Relaxed point defects in PbCdTe2 (R-3m)

Each is one defect in a periodic cell, named by the atoms that it adds and removes. Nearby atoms may have rearranged, and its site needn't be the most stable one. Unless it was free, the lattice is the bulk crystal's, which may come from another functional.

One Te vacancy (Cd12Pb12Te23), relaxed in r2SCAN+rVV10:
47
Lattice="-11.0818 1.2796 7.2307 2.2164 1.2796 -14.4614 -4.4327 -10.237 7.2307" pbc="T T T"
Cd 1.29 0.745 -9.972
Te 0.024 -2.638 -9.175
Te -2.272 1.339 -9.175
Pb -2.159 -1.246 -7.365
Pb -4.412 -5.184 -7.181
Pb -6.695 -1.23 -7.181
Te -6.769 -3.908 -5.372
Te -2.215 -3.739 -5.317
Te -4.346 -0.048 -5.317
Te 0.027 0.015 -5.338
Te -4.379 -7.713 -5.151
Te -8.869 0.064 -5.151
Cd -2.192 -6.18 -3.714
Cd -6.448 1.191 -3.714
Cd -6.639 -6.386 -3.622
Cd -8.85 -2.556 -3.622
Cd -4.358 -2.516 -3.574
Te -8.886 -5.13 -1.999
Te -4.396 -5.087 -2.003
Te -6.604 -1.264 -2.003
Te -2.158 -1.246 -1.953
Pb -4.362 -7.751 -0.105
Pb -8.893 0.098 -0.105
Pb -8.813 -7.674 -0.047
Pb -11.053 -3.795 -0.047
Pb -13.28 -7.667 0.052
Pb -6.577 -3.797 0.069
Pb -2.209 -3.785 0.083
Pb -4.382 -0.021 0.083
Te -6.596 -6.438 1.886
Te -8.874 -2.493 1.886
Te -4.474 -2.583 1.965
Te -11.16 -6.444 2.176
Cd -6.636 -8.945 3.632
Cd -8.86 -5.115 3.593
Cd -4.454 -5.114 3.627
Cd -11.065 -1.275 3.632
Cd -6.655 -1.3 3.627
Te -4.442 -7.686 5.25
Te -8.877 -0.004 5.25
Te -8.851 -7.688 5.29
Te -6.691 -3.863 5.251
Te -11.083 -3.822 5.29
Pb -11.104 -6.411 7.212
Te -11.081 -8.977 9.172
Te -13.315 -5.108 9.172
Cd -13.27 -7.661 10.853
